Relaxed crystal structures

Mg6Ir (Cmcm), relaxed in r2SCAN:
{"group": "Cmcm", "cell": {"a": 8.384, "b": 7.358, "c": 9.116}, "sites": [["Mg", "8e", 0.1718, 0, 0], ["Mg", "8f", 0, 0.3332, 0.086], ["Mg", "8g", 0.1853, 0.7131, 0.25], ["Ir", "4c", 0, 0.0317, 0.25]]}

PdCd6 (Cmcm), relaxed in r2SCAN:
{"group": "Cmcm", "cell": {"a": 8.246, "b": 7.255, "c": 9.613}, "sites": [["Pd", "4c", 0, 0.0329, 0.25], ["Cd", "8e", 0.1799, 0, 0], ["Cd", "8f", 0, 0.3502, 0.092], ["Cd", "8g", 0.1843, 0.7089, 0.25]]}

Li6Au (Cmcm), relaxed in r2SCAN:
{"group": "Cmcm", "cell": {"a": 8.155, "b": 7.05, "c": 9.055}, "sites": [["Li", "8e", 0.1741, 0, 0], ["Li", "8f", 0, 0.3336, 0.0914], ["Li", "8g", 0.1832, 0.704, 0.25], ["Au", "4c", 0, 0.0223, 0.25]]}

Li6Au (Cmcm), relaxed in PBEsol:
{"group": "Cmcm", "cell": {"a": 8.077, "b": 6.868, "c": 9.153}, "sites": [["Li", "8e", 0.1734, 0, 0], ["Li", "8f", 0, 0.3357, 0.0925], ["Li", "8g", 0.1851, 0.7005, 0.25], ["Au", "4c", 0, 0.0202, 0.25]]}

Mg6Au (Cmcm), relaxed in r2SCAN:
{"group": "Cmcm", "cell": {"a": 8.503, "b": 7.282, "c": 9.48}, "sites": [["Mg", "8e", 0.1767, 0, 0], ["Mg", "8f", 0, 0.343, 0.0896], ["Mg", "8g", 0.1817, 0.7035, 0.25], ["Au", "4c", 0, 0.0305, 0.25]]}
